Relaxed structures: amorphous Ge85Si10La5 oxide

A learned potential made each cell by melting and quenching, and DFT then relaxed it at 0 K.

A cell of the glass, with its volume free (Ge29La2O67Si3), relaxed in r2SCAN+rVV10:
101
Lattice="11.431 0 0 0 11.431 0 0 0 11.431" pbc="T T T"
O 4.744 2.763 0.226
La 8.782 7.683 0.151
O 7.482 3.109 0.337
O 10.972 2.272 0.441
Ge 1.103 6.41 0.5
O 4.584 7.685 0.496
Si 6.917 10.999 0.62
Ge 8.047 4.661 0.835
O 2.225 2.938 0.908
O 8.497 11.165 0.93
O 7.276 6.169 1.047
O 1.748 7.828 1.317
O 11.147 10.98 1.279
Ge 0.603 3.365 1.36
Si 3.705 2.601 1.457
O 0.498 5.116 1.529
Ge 3.425 8.024 1.774
O 6.149 11.044 2.032
O 3.737 1.091 2.095
Ge 9.676 10.928 2.21
O 8.775 4.113 2.33
O 3.587 9.677 2.276
O 3.996 3.682 2.635
O 9.357 9.215 2.668
Ge 4.526 11.086 2.662
O 3.704 6.735 2.902
O 0.203 2.888 2.989
O 9.75 6.443 3.349
O 9.579 0.739 3.443
Ge 8.901 4.941 3.85
Ge 10.419 2.192 4.021
Ge 9.928 8.082 3.951
Si 3.923 3.625 4.247
O 0.122 8.58 4.205
O 4.79 10.941 4.395
O 5.02 2.469 4.625
Ge 3.847 6.677 4.635
O 9.413 3.484 4.711
O 2.479 9.346 4.705
O 2.439 3.224 4.759
O 7.532 5.562 4.787
O 4.439 5.045 4.911
O 4.938 8.006 5.075
Ge 4.119 9.567 5.255
O 0.022 1.744 5.377
O 8.929 8.15 5.382
O 2.305 6.779 5.478
Ge 1.275 8.257 5.511
O 0.222 4.592 5.806
Ge 1.104 3.032 5.878
O 8.375 10.938 5.913
Ge 5.371 2.286 6.319
Ge 7.048 5.238 6.436
O 0.05 7.285 6.613
Ge 8.66 9.351 6.589
O 6.528 3.565 6.657
O 6.022 0.766 6.852
O 1.224 9.347 6.97
O 4.041 10.005 6.962
O 8.601 2.023 7.136
O 3.947 2.771 7.106
Ge 7.72 0.54 7.169
Ge 0.388 5.651 7.153
O 6.035 6.418 7.233
O 2.032 0.723 7.297
O 7.155 8.965 7.356
Ge 2.445 10.495 7.489
O 1.359 3.088 7.614
O 8.332 4.918 7.604
O 9.987 9.667 7.752
Ge 8.023 3.282 8.234
O 1.795 5.863 8.238
Ge 2.804 2.134 8.256
Ge 6.638 7.634 8.391
O 10.615 5.784 8.509
O 8.02 11.319 8.81
La 0.224 8.209 8.972
O 6.527 2.853 9.159
O 5.186 8.263 9.204
O 2.182 9.979 9.212
Ge 9.572 10.659 9.249
O 3.732 0.932 9.277
O 9.376 3.19 9.373
O 3.05 3.397 9.54
Ge 2.014 4.752 9.63
O 7.836 7.265 9.555
O 10.779 0.411 9.756
Ge 10.275 4.6 9.802
O 0.467 4.16 10.298
O 9.908 9.346 10.312
Ge 2.966 11.179 10.28
Ge 6.226 2.38 10.825
Ge 5.172 8.88 10.822
O 2.445 5.914 10.882
O 6.436 0.657 10.979
O 11.244 7.128 11
O 4.203 10.316 11.128
O 9.383 5.239 11.18
O 1.759 0.437 11.299
Ge 0.029 0.662 11.374
O 6.77 9.48 11.381

A cell of the glass, with its volume free (Ge28La2O65Si3), relaxed in r2SCAN+rVV10:
98
Lattice="11.1102 0 0 0 11.1102 0 0 0 11.1102" pbc="T T T"
La 2.686 9.88 0.044
Ge 5.854 4.019 0.278
O 10.76 2.558 0.519
O 10.955 6.606 0.487
O 4.407 4.823 0.884
Ge 8.091 7.568 0.922
O 8.331 0.654 1.006
O 6.347 7.787 0.95
O 1.315 0.147 1.055
O 2.47 2.69 1.144
O 9.054 8.995 1.302
Ge 0.961 1.796 1.404
O 7.103 3.792 1.508
Ge 3.073 4.171 1.85
O 1.616 8.173 1.925
O 4.094 9.178 1.863
O 1.671 5.2 1.953
Ge 0.725 6.634 1.996
Ge 8.42 10.434 2.141
O 8.367 6.387 2.199
Ge 5.711 8.679 2.327
O 6.714 10.135 2.398
O 3.929 6.871 2.943
O 0.34 2.011 3.033
O 5.307 2.213 2.978
Ge 6.759 3.163 3.107
Ge 2.913 8.262 3.153
O 10.834 6.693 3.401
O 9.481 10.915 3.435
O 3.489 3.93 3.541
Ge 9.137 6.877 3.695
O 8.076 2.331 3.903
O 6.042 7.946 3.942
Ge 10.75 0.824 4.093
O 3.096 9.684 4.12
O 2.908 1.246 4.245
O 6.355 4.503 4.24
O 8.59 8.458 4.24
Ge 4.215 2.39 4.398
O 2.033 7.296 4.677
O 0.831 10.843 4.767
La 4.124 5.863 4.925
Si 2.445 10.944 4.885
O 8.771 5.78 4.995
Si 7.121 8.695 4.96
O 6.737 10.25 4.992
O 5.378 1.576 5.538
O 10.194 1.742 5.492
Ge 8.514 2.165 5.629
Ge 7.376 4.987 5.644
O 3.945 3.579 5.853
Ge 6.286 0.287 6.217
O 10.838 7.032 6.154
Si 1.359 7.223 6.151
O 7.152 8.043 6.426
O 4.422 8.075 6.433
O 3.049 10.762 6.39
O 8.07 3.632 6.488
O 6.061 5.763 6.486
O 7.836 0.948 6.687
O 2.207 5.964 6.859
O 2.09 1.996 7.114
O 1.707 8.486 7.116
Ge 3.317 9.25 7.214
Ge 3.543 2.929 7.405
Ge 5.776 7.344 7.446
O 5.475 10.537 7.483
Ge 9.846 7.118 7.615
O 8.41 6.104 7.939
O 9.704 8.833 8.017
O 4.808 2.025 8.233
O 0.836 10.837 8.225
O 4.624 6.298 8.421
Ge 1.33 1.373 8.547
Ge 3.003 5.787 8.478
O 3.032 4.047 8.675
O 10.987 6.343 8.706
O 0.055 2.509 8.843
O 6.234 8.209 8.927
O 3.734 9.339 8.911
Ge 10.763 9.806 9.004
Ge 5.685 9.874 9.11
Ge 8.221 5.518 9.648
O 7.324 10.418 9.596
O 2.602 1.18 9.827
Ge 4.381 1.488 9.844
O 8.467 2.029 9.769
O 2.292 6.481 9.946
O 0.7 8.772 10.028
Ge 9.996 2.83 10.108
O 9.556 4.506 10.075
O 6.64 4.867 10.053
Ge 0.626 6.993 10.101
O 10.004 10.885 10.11
Ge 8.372 0.391 10.389
O 8.538 7.045 10.444
O 4.888 10.977 10.368
O 5.292 2.419 10.971

A cell of the glass, with its volume free (Ge28La2O67Si4), relaxed in r2SCAN+rVV10:
101
Lattice="11.6878 0 0 0 11.6878 0 0 0 11.6878" pbc="T T T"
O 0.631 9.004 0.443
O 7.695 0.323 0.551
O 3.438 9.117 0.65
O 10.893 1.502 0.753
Ge 7.231 4.501 0.982
Si 0.791 1.206 1.119
O 8.214 3.042 1.305
O 4.828 6.724 1.323
Ge 9.983 2.855 1.38
O 10.323 10.257 1.358
O 1.467 2.617 1.455
Ge 4.174 5.127 1.629
O 8.011 5.883 1.726
O 5.733 4.233 1.799
O 2.408 5.09 1.781
Ge 4.446 8.346 1.821
O 6.004 9.162 1.906
Ge 7.625 0.554 2.27
O 0.777 0.209 2.431
O 10.752 3.81 2.646
O 6.065 1.137 2.728
Ge 11.412 10.528 2.721
O 9.194 1.366 2.764
O 11.09 6.441 3.019
O 0.668 9.117 3.119
O 7.899 10.761 3.176
Ge 7.052 9.252 3.307
Ge 7.889 6.342 3.401
O 8.318 8.033 3.415
O 3.683 8.488 3.402
La 2.059 3.527 3.534
O 4.039 4.955 3.583
Si 10.525 5.058 3.659
O 3.799 2.158 3.772
Si 5.325 1.774 4.046
Ge 0.23 7.684 3.967
O 9.026 5.266 4.199
O 10.528 10.934 4.191
O 6.402 6.108 4.263
Ge 9.824 0.821 4.351
O 6.242 3.113 4.397
O 1.661 6.789 4.41
Ge 5.448 4.665 4.576
O 6.14 9.008 4.795
O 11.111 1.885 4.93
O 11.444 4.583 4.939
Ge 4.419 8.686 4.971
O 5.469 0.739 5.294
O 8.344 1.004 5.253
O 10.99 8.202 5.36
O 3.893 10.115 5.835
Ge 10.917 3.273 6.022
Ge 2.327 6.602 6.018
O 3.916 7.334 6.003
O 2.313 4.852 6.182
O 5.002 4.626 6.282
Ge 5.025 11.276 6.506
O 9.28 3.286 6.613
Ge 8.244 1.871 6.779
O 10.153 6.147 6.966
Ge 11.19 7.571 6.977
O 6.531 10.619 7.145
O 1.21 7.218 7.237
O 2.947 2.465 7.254
O 6.708 2.458 7.358
O 0.293 3.229 7.354
O 7.391 5.263 7.378
Ge 6.091 4.106 7.534
Ge 1.928 3.862 7.605
O 8.76 0.618 7.883
O 4.258 0.131 7.965
Ge 8.873 5.771 8.101
O 10.696 8.708 8.203
Ge 3.081 1.26 8.516
Ge 7.503 11.211 8.469
O 1.51 0.512 8.798
O 5.23 4.179 9.038
O 8.425 7.171 9.037
O 9.718 4.6 9.089
O 2.002 4.422 9.198
O 8.282 9.937 9.321
Ge 9.359 8.601 9.357
O 6.548 0.354 9.677
O 3.589 1.978 10.033
O 2.175 9.747 9.995
O 8.623 2.217 10.242
Ge 1.186 11.184 10.183
Ge 4.684 3.28 10.444
O 11.188 10.72 10.447
Ge 9.047 3.897 10.513
Ge 7.227 1.369 10.915
O 7.602 4.815 10.971
O 1.993 6.886 10.973
O 9.919 8.516 11.009
Ge 2.128 8.547 11.306
O 6.008 2.547 11.351
La 1.406 4.758 11.36
O 1.551 0.452 11.6
O 3.895 4.374 11.556
O 10.377 4.004 11.679
Si 10.912 9.629 11.651

A cell of the glass, with its volume free (Ge29La2O67Si3), relaxed in r2SCAN+rVV10:
101
Lattice="11.543 0 0 0 11.543 0 0 0 11.543" pbc="T T T"
Ge 7.629 3.969 0.14
O 1.881 10.508 0.154
O 10.747 0.092 0.347
O 11.293 3.334 0.252
Ge 0.16 10.222 0.345
O 8.233 2.274 0.353
O 8.677 5.314 0.386
O 3.917 5.818 0.404
O 9.225 7.813 0.528
Ge 6.02 8.388 0.85
O 4.294 8.434 1.003
Ge 2.631 0.255 1.072
Ge 3.074 7.221 1.101
O 2.534 3.539 1.271
Si 8.416 6.645 1.31
Ge 0.907 2.852 1.466
O 6.831 6.961 1.46
O 6.609 3.604 1.557
O 11.442 9.022 1.617
O 6.145 0.976 1.713
O 1.33 1.183 1.761
Si 7.281 2.091 1.75
O 6.459 9.812 1.769
O 3.719 11.146 2.254
Ge 5.462 11.084 2.435
O 2.177 7.068 2.557
O 9.005 6.451 2.791
O 0.144 3.443 2.925
O 8.262 1.886 3.011
Ge 0.059 9.177 3.317
O 1.114 10.548 3.532
O 3.753 8.724 3.861
O 8.291 4.407 4.219
O 10.098 8.886 4.161
O 5.536 11.006 4.172
Si 8.45 6.014 4.253
Ge 2.632 7.413 4.294
O 0.77 7.891 4.419
Ge 8.603 2.71 4.507
Ge 0.278 2.781 4.531
O 3.434 5.839 4.455
O 1.531 1.562 4.57
O 7.067 6.799 4.598
Ge 4.412 9.9 4.978
Ge 1.537 11.412 5.017
O 10.207 2.291 5.052
O 5.423 4.128 5.297
O 9.652 6.339 5.336
Ge 10.671 7.788 5.496
O 0.701 4.132 5.576
O 7.458 2.23 5.74
O 3.087 10.879 5.662
Ge 4.264 5.316 5.891
O 5.561 9.086 6.025
O 0.148 11.161 6.048
Ge 6.412 7.559 6.075
O 2.755 7.791 6.116
Ge 6.636 3.624 6.466
O 5.297 6.419 6.804
O 0.094 6.898 6.806
O 10.15 8.998 6.758
O 7.905 7.752 6.95
Ge 1.586 3.913 7.077
O 7.897 4.631 7.093
O 3.101 4.748 7.087
O 1.775 2.177 7.231
Ge 1.551 7.783 7.349
Ge 11.272 10.424 7.601
O 5.525 3.217 7.767
Ge 8.642 9.105 7.9
La 9.694 5.487 7.961
O 1.074 9.337 7.979
O 7.083 9.839 8.335
O 0.508 4.488 8.355
O 9.64 10.614 8.369
O 0.26 0.243 8.733
Ge 1.698 1.24 8.704
O 2.189 6.94 8.746
O 3.254 0.474 8.815
O 9.099 7.836 9.14
Ge 5.568 3.25 9.478
O 10.019 3.499 9.501
O 5.819 1.578 9.92
O 1.337 2.318 10.035
Ge 0.152 3.651 10.047
Ge 6.749 10.056 10.041
Ge 4.409 0.541 10.128
O 3.986 3.711 10.07
O 6.869 4.236 10.137
O 11.08 6.511 10.132
La 9.586 0.892 10.198
Ge 1.303 6.636 10.188
O 5.061 10.503 10.335
O 11.165 9.279 10.479
O 1.568 4.923 10.648
Ge 10.08 7.942 10.578
O 7.944 11.059 10.737
O 6.65 8.446 10.769
Ge 3.128 4.364 11.424
O 3.607 1.208 11.524
O 1.802 7.635 11.49

A cell of the glass, with its volume free (Ge29O66Si4), relaxed in r2SCAN+rVV10:
99
Lattice="11.5099 0 0 0 11.5099 0 0 0 11.5099" pbc="T T T"
O 1.717 0.044 0.177
Ge 5.395 3.741 0.177
O 0.914 8.77 0.204
O 3.878 3.092 0.749
O 1.504 4.899 0.737
O 10.78 1.133 0.889
Ge 6.151 6.726 0.85
Ge 1.619 10.058 1.144
Si 0.803 0.861 1.308
O 5.167 8.093 1.253
O 6.549 3.229 1.393
Ge 8.276 3.015 1.466
O 6.94 10.127 1.453
Ge 2.46 3.677 1.555
O 1.516 2.228 1.781
O 2.981 9.435 1.991
O 9.043 4.382 2.251
O 6.703 6.003 2.323
O 0.714 11.065 2.35
O 8.61 1.6 2.49
Ge 5.763 9.232 2.523
O 2.953 4.572 2.972
O 5.123 10.837 3.161
Ge 7.97 5.349 3.286
O 7.178 8.555 3.373
O 11.205 1.957 3.687
Ge 3.048 9.013 3.701
Ge 9.593 1.348 3.88
O 1.893 7.714 3.918
O 4.671 8.46 3.915
O 6.673 1.282 4.222
O 8.829 6.547 4.17
O 7.076 4.206 4.276
O 9.367 11.279 4.56
O 2.18 2.626 4.729
Ge 3.001 4.186 4.666
O 2.594 10.392 4.711
Ge 5.722 11.381 4.686
Si 0.659 2.214 5.006
Ge 7.098 2.701 5.087
Ge 7.183 8.638 5.078
O 4.642 4.02 5.228
O 11.325 6.535 5.23
O 8.937 2.446 5.263
Ge 1.476 6.944 5.421
O 9.006 8.644 5.36
O 6.724 10.247 5.625
O 2.309 5.418 5.684
O 0.075 9.691 5.731
O 4.554 0.465 5.847
O 0.545 0.819 5.809
O 11.48 3.48 5.763
Ge 9.677 6.753 5.751
Ge 9.894 10.147 5.777
Ge 1.431 10.809 5.929
O 6.647 7.326 6.094
O 9.085 5.13 6.319
Ge 9.874 3.63 6.378
O 6.511 2.664 6.712
O 1.931 8.011 6.759
Ge 5.206 3.841 6.894
Ge 4.117 11.159 7.331
O 9.877 7.34 7.432
O 4.469 9.444 7.406
O 2.336 11.092 7.423
O 6.164 5.135 7.526
Si 5.988 6.749 7.475
O 9.498 10.293 7.478
O 3.828 3.094 7.62
O 4.368 6.84 7.594
Ge 3.312 8.194 7.832
O 9.768 2.959 7.96
O 1.119 2.512 8.152
Ge 9.963 8.811 8.37
O 5.101 0.436 8.535
O 6.767 7.41 8.703
Ge 2.642 2.992 8.878
Ge 11.113 2.607 9.023
O 0.061 9.132 8.976
O 2.719 8.334 9.478
O 2.487 4.569 9.616
O 10.597 1.085 9.684
O 8.942 8.585 9.74
Ge 4.82 1.326 10.011
O 3.093 1.687 9.951
Si 7.397 8.17 9.977
O 5.603 2.925 10.125
O 0.486 6.554 10.079
Ge 1.062 8.211 10.065
O 6.503 9.509 10.192
O 11.294 3.823 10.276
Ge 1.062 4.994 10.567
O 8.415 11.376 10.964
Ge 9.6 1.105 11.118
O 5.477 0.397 11.325
O 7.434 7.193 11.271
O 8.789 2.655 11.352
Ge 6.813 10.754 11.387
O 5.264 5.468 11.491

A cell of the glass, with its volume free (Ge29La2O67Si3), relaxed in r2SCAN+rVV10:
101
Lattice="11.43 0 0 0 11.43 0 0 0 11.43" pbc="T T T"
O 9.063 0.084 0.011
Ge 9.436 9.824 0.208
O 5.656 0.872 0.746
Ge 0.399 5.821 0.679
O 3.928 5.287 0.791
O 2.848 2.647 0.887
O 11.346 1.531 1.053
Ge 1.677 1.225 1.257
Ge 6.465 2.32 1.317
O 6.689 4.986 1.323
O 10.598 6.787 1.465
La 4.647 10.147 1.471
O 2.457 11.065 1.526
Ge 2.882 4.203 1.704
O 1.273 4.89 1.844
O 9.428 9.423 1.995
O 8.06 2.317 2.057
O 6.833 10.233 2.099
O 5.407 2.876 2.624
O 8.07 7.208 2.611
Ge 9.734 7.698 2.649
Ge 6.873 5.938 2.736
O 1.752 1.455 3.063
O 5.275 6.602 3.072
Ge 8.166 10.353 3.113
O 4.233 0.255 3.326
O 3.486 4.384 3.323
O 3.177 9.482 3.466
O 0.661 10.398 3.462
Ge 2.328 11.218 3.51
O 9.145 0.31 3.558
Ge 8.216 1.793 3.736
Ge 5.063 1.66 3.842
Si 4.049 5.793 3.853
O 2.791 6.803 3.91
O 7.427 4.912 4.022
O 10.56 8.026 4.122
O 6.696 1.129 4.34
O 8.133 9.31 4.496
Ge 2.839 8.35 4.736
Ge 0.072 9.425 4.745
O 8.851 2.958 4.867
O 4.253 2.381 5.184
Si 8.231 4.413 5.311
O 4.687 5.485 5.317
O 2.45 11.234 5.401
O 1.342 8.572 5.618
O 6.723 7.435 5.947
O 4.11 8.233 5.943
O 10.667 10.467 5.881
O 9.385 5.412 5.984
Ge 7.295 9.077 6.009
Ge 5.107 6.846 6.293
O 6.244 10.473 6.314
Si 4.592 2.435 6.745
O 7.288 4.432 6.688
O 6.17 2.034 6.985
Ge 2.73 11.391 7.069
O 8.548 9.074 7.232
Ge 9.614 10.469 7.246
Ge 6.814 0.431 7.282
O 8.573 0.477 7.267
O 4.005 3.83 7.285
O 3.806 1.285 7.615
Ge 8.548 5.334 7.58
O 4.928 6.262 7.927
O 3.6 10.073 7.854
O 1.272 0.402 7.954
O 7.875 6.69 8.5
Ge 3.139 4.309 8.718
O 9.498 4.332 8.659
O 2.176 5.771 8.662
O 10.459 10.302 8.763
O 6.075 0.087 8.858
O 5.959 8.738 8.864
O 1.411 8.55 8.978
Ge 4.908 10.152 9.02
O 2.026 3.002 9.102
Ge 1.161 1.482 9.333
Ge 5.275 7.2 9.345
O 10.372 7.419 9.351
Ge 11.244 8.937 9.519
O 10.88 1.652 9.618
Ge 2.177 7.158 9.737
O 4.384 4.172 9.929
Ge 8.737 7.194 9.976
O 3.782 7.7 10.129
La 4.348 1.619 10.401
Ge 9.627 4.363 10.409
O 6.122 6.327 10.577
O 4.326 10.575 10.582
O 1.986 0.871 10.749
O 11.277 4.638 10.936
O 8.313 8.68 10.858
O 8.753 5.772 11.002
O 9.06 2.87 11.126
Ge 10.157 1.486 11.224
O 6.104 3.193 11.241
O 11.09 9.457 11.204
O 1.4 6.984 11.284
Ge 5.45 4.887 11.399
